Relaxed structures from a DFT study of these cases:
- a parallel bilayer of InSe in AbbA BccB stacking; under a vertical pressure of 4 GPa, sites lettered from the bottom, anions in capitals
- a parallel bilayer of InSe midway between AbbA BccB and AbbA CaaC stacking; under a vertical pressure of 4 GPa, sites lettered from the bottom, anions in capitals
- a parallel bilayer of InSe in AbbA AbbA stacking; under a vertical pressure of 4 GPa, sites lettered from the bottom, anions in capitals
- a parallel bilayer of InSe sliding from AbbA BccB to AbbA CaaC stacking; under a vertical pressure of 4 GPa, sites lettered from the bottom, anions in capitals
- a parallel bilayer of InSe with its upper layer shifted 1/6 of the cell's long diagonal from AbbA AbbA stacking; under a vertical pressure of 4 GPa, sites lettered from the bottom, anions in capitals
- a parallel bilayer of InSe with its upper layer shifted 5/12 of the cell's long diagonal from AbbA AbbA stacking; under a vertical pressure of 4 GPa, sites lettered from the bottom, anions in capitals

They can include metastable forms, forms that only their symmetry keeps from distorting, and reference structures, such as a clean host or a free molecule. Many lattices were held, and may come from another functional.

A free-standing sheet (4 In and 4 Se atoms), relaxed in r2SCAN+rVV10 under a vertical pressure of 4 GPa:
8
Lattice="3.4685 -2.0026 0 3.4685 2.0026 0 0 0 28" pbc="T T F"
Se 0 0 7.103
In 2.312 0 8.335
In 2.312 0 11.069
Se 0 0 12.315
Se 0 0 15.685
In 2.312 0 16.931
In 2.312 0 19.665
Se 0 0 20.897

A free-standing sheet (4 In and 4 Se atoms), relaxed in r2SCAN+rVV10 with the layers' lateral shift held under a vertical pressure of 4 GPa:
8
Lattice="3.4685 -2.0026 0 3.4685 2.0026 0 0 0 28" pbc="T T F"
Se 0.127 0 7.313
In 2.445 0 8.547
In 2.191 0 11.272
Se 6.8 0 12.517
Se 1.279 0 15.482
In 3.572 0 16.727
In 3.354 0 19.454
Se 1.045 0 20.688

A free-standing sheet (4 In and 4 Se atoms), relaxed in r2SCAN+rVV10 under a vertical pressure of 4 GPa:
8
Lattice="3.4685 -2.0026 0 3.4685 2.0026 0 0 0 28" pbc="T T F"
Se 0 0 7.465
In 2.312 0 8.698
In 2.312 0 11.431
Se 0 0 12.674
Se 2.312 0 15.33
In 4.625 0 16.568
In 4.625 0 19.301
Se 2.312 0 20.534

A free-standing sheet (4 In and 4 Se atoms), relaxed in r2SCAN+rVV10 with the layers' lateral shift held under a vertical pressure of 4 GPa:
8
Lattice="3.4685 -2.0026 0 3.4685 2.0026 0 0 0 28" pbc="T T F"
Se 6.888 0 7.437
In 2.261 0 8.67
In 2.362 0 11.402
Se 0.051 0 12.645
Se 2.85 0 15.357
In 5.174 0 16.598
In 5.238 0 19.33
Se 2.925 0 20.563

A free-standing sheet (4 In and 4 Se atoms), relaxed in r2SCAN+rVV10 with the layers' lateral shift held under a vertical pressure of 4 GPa:
8
Lattice="3.4685 -2.0026 0 3.4685 2.0026 0 0 0 28" pbc="T T F"
Se 6.926 0 7.403
In 2.3 0 8.636
In 2.328 0 11.368
Se 0.008 0 12.611
Se 3.477 0 15.389
In 5.797 0 16.632
In 5.768 0 19.364
Se 3.457 0 20.597

A free-standing sheet (4 In and 4 Se atoms), relaxed in rev-vdW-DF2 under a vertical pressure of 4 GPa:
8
Lattice="3.4942 -2.0174 0 3.4942 2.0174 0 0 0 29" pbc="T T F"
Se 0 0 7.599
In 2.329 0 8.845
In 2.329 0 11.587
Se 0 0 12.851
Se 0 0 16.149
In 2.329 0 17.413
In 2.329 0 20.155
Se 0 0 21.401

A free-standing sheet (4 In and 4 Se atoms), relaxed in rev-vdW-DF2 with the layers' lateral shift held under a vertical pressure of 4 GPa:
8
Lattice="3.4942 -2.0174 0 3.4942 2.0174 0 0 0 29" pbc="T T F"
Se 0.161 0 7.837
In 2.498 0 9.086
In 2.174 0 11.813
Se 6.814 0 13.077
Se 1.316 0 15.922
In 3.624 0 17.185
In 3.351 0 19.917
Se 1.026 0 21.164

A free-standing sheet (4 In and 4 Se atoms), relaxed in rev-vdW-DF2 under a vertical pressure of 4 GPa:
8
Lattice="3.4942 -2.0174 0 3.4942 2.0174 0 0 0 29" pbc="T T F"
Se 0 0 7.975
In 2.329 0 9.221
In 2.329 0 11.963
Se 0 0 13.225
Se 2.329 0 15.78
In 4.659 0 17.036
In 4.659 0 19.777
Se 2.329 0 21.023

A free-standing sheet (4 In and 4 Se atoms), relaxed in rev-vdW-DF2 with the layers' lateral shift held under a vertical pressure of 4 GPa:
8
Lattice="3.4942 -2.0174 0 3.4942 2.0174 0 0 0 29" pbc="T T F"
Se 6.926 0 7.946
In 2.264 0 9.192
In 2.393 0 11.932
Se 0.064 0 13.195
Se 2.864 0 15.808
In 5.206 0 17.066
In 5.283 0 19.807
Se 2.953 0 21.053

A free-standing sheet (4 In and 4 Se atoms), relaxed in rev-vdW-DF2 with the layers' lateral shift held under a vertical pressure of 4 GPa:
8
Lattice="3.4942 -2.0174 0 3.4942 2.0174 0 0 0 29" pbc="T T F"
Se 6.974 0 7.912
In 2.314 0 9.158
In 2.349 0 11.899
Se 0.011 0 13.16
Se 3.505 0 15.84
In 5.843 0 17.101
In 5.808 0 19.842
Se 3.48 0 21.088

A free-standing sheet (4 In and 4 Se atoms), relaxed in optB86b-vdW under a vertical pressure of 4 GPa:
8
Lattice="3.4831 -2.011 0 3.4831 2.011 0 0 0 29" pbc="T T F"
Se 0 0 7.591
In 2.322 0 8.844
In 2.322 0 11.582
Se 0 0 12.851
Se 0 0 16.149
In 2.322 0 17.418
In 2.322 0 20.156
Se 0 0 21.409

A free-standing sheet (4 In and 4 Se atoms), relaxed in optB86b-vdW with the layers' lateral shift held under a vertical pressure of 4 GPa:
8
Lattice="3.4831 -2.011 0 3.4831 2.011 0 0 0 29" pbc="T T F"
Se 0.164 0 7.829
In 2.494 0 9.084
In 2.163 0 11.806
Se 6.79 0 13.076
Se 1.315 0 15.923
In 3.617 0 17.191
In 3.337 0 19.918
Se 1.02 0 21.173

A free-standing sheet (4 In and 4 Se atoms), relaxed in optB86b-vdW under a vertical pressure of 4 GPa:
8
Lattice="3.4831 -2.011 0 3.4831 2.011 0 0 0 29" pbc="T T F"
Se 0 0 7.964
In 2.322 0 9.217
In 2.322 0 11.954
Se 0 0 13.222
Se 2.322 0 15.782
In 4.644 0 17.045
In 4.644 0 19.781
Se 2.322 0 21.034

A free-standing sheet (4 In and 4 Se atoms), relaxed in optB86b-vdW with the layers' lateral shift held under a vertical pressure of 4 GPa:
8
Lattice="3.4831 -2.011 0 3.4831 2.011 0 0 0 29" pbc="T T F"
Se 6.903 0 7.937
In 2.255 0 9.19
In 2.387 0 11.925
Se 0.066 0 13.193
Se 2.853 0 15.809
In 5.188 0 17.073
In 5.268 0 19.81
Se 2.945 0 21.063

A free-standing sheet (4 In and 4 Se atoms), relaxed in optB86b-vdW with the layers' lateral shift held under a vertical pressure of 4 GPa:
8
Lattice="3.4831 -2.011 0 3.4831 2.011 0 0 0 29" pbc="T T F"
Se 6.952 0 7.901
In 2.306 0 9.154
In 2.342 0 11.89
Se 0.011 0 13.157
Se 3.494 0 15.843
In 5.825 0 17.11
In 5.789 0 19.846
Se 3.468 0 21.099

A free-standing sheet (4 In and 4 Se atoms), relaxed in LDA under a vertical pressure of 4 GPa:
8
Lattice="3.422 -1.9757 0 3.422 1.9757 0 0 0 28" pbc="T T F"
Se 0 0 7.194
In 2.281 0 8.43
In 2.281 0 11.121
Se 0 0 12.376
Se 0 0 15.624
In 2.281 0 16.879
In 2.281 0 19.57
Se 0 0 20.806

A free-standing sheet (4 In and 4 Se atoms), relaxed in LDA with the layers' lateral shift held under a vertical pressure of 4 GPa:
8
Lattice="3.422 -1.9757 0 3.422 1.9757 0 0 0 28" pbc="T T F"
Se 0.143 0 7.421
In 2.431 0 8.659
In 2.143 0 11.338
Se 6.691 0 12.594
Se 1.274 0 15.405
In 3.537 0 16.659
In 3.296 0 19.343
Se 1.019 0 20.58

A free-standing sheet (4 In and 4 Se atoms), relaxed in LDA under a vertical pressure of 4 GPa:
8
Lattice="3.422 -1.9757 0 3.422 1.9757 0 0 0 28" pbc="T T F"
Se 0 0 7.58
In 2.281 0 8.817
In 2.281 0 11.508
Se 0 0 12.763
Se 2.281 0 15.242
In 4.563 0 16.492
In 4.563 0 19.181
Se 2.281 0 20.418

A free-standing sheet (4 In and 4 Se atoms), relaxed in LDA with the layers' lateral shift held under a vertical pressure of 4 GPa:
8
Lattice="3.422 -1.9757 0 3.422 1.9757 0 0 0 28" pbc="T T F"
Se 6.784 0 7.55
In 2.218 0 8.787
In 2.343 0 11.476
Se 0.062 0 12.731
Se 2.806 0 15.271
In 5.1 0 16.523
In 5.173 0 19.213
Se 2.89 0 20.449

A free-standing sheet (4 In and 4 Se atoms), relaxed in LDA with the layers' lateral shift held under a vertical pressure of 4 GPa:
8
Lattice="3.422 -1.9757 0 3.422 1.9757 0 0 0 28" pbc="T T F"
Se 6.828 0 7.511
In 2.264 0 8.748
In 2.302 0 11.438
Se 0.012 0 12.692
Se 3.434 0 15.308
In 5.724 0 16.562
In 5.686 0 19.252
Se 3.406 0 20.489

A free-standing sheet (4 In and 4 Se atoms), relaxed in r2SCAN+rVV10 with the layers' lateral shift held under a vertical pressure of 4 GPa:
8
Lattice="3.4685 -2.0026 0 3.4685 2.0026 0 0 0 28" pbc="T T F"
Se 3.458 1.915 7.369
In 2.3 -0.091 8.603
In 2.327 0.083 11.332
Se 3.477 -1.907 12.575
Se 3.477 0.405 15.425
In 5.795 0.418 16.668
In 5.769 0.591 19.397
Se 3.458 0.588 20.631
